Relaxed structures from a DFT study of WO2F2 (Cmcm)

They can include metastable forms and reference structures, such as a clean host or a free molecule. Learned potentials proposed many of the starting structures, and made any amorphous part.

A crystal (WO2F2), relaxed in rev-vdW-DF2:
{"group": "Cmcm", "cell": {"a": 5.484, "b": 5.515, "c": 8.775}, "sites": [["F", "8f", 0, 0.2474, 0.0417], ["O", "8g", 0.2476, 0.4784, 0.75], ["W", "4c", 0, 0.3166, 0.25]]}
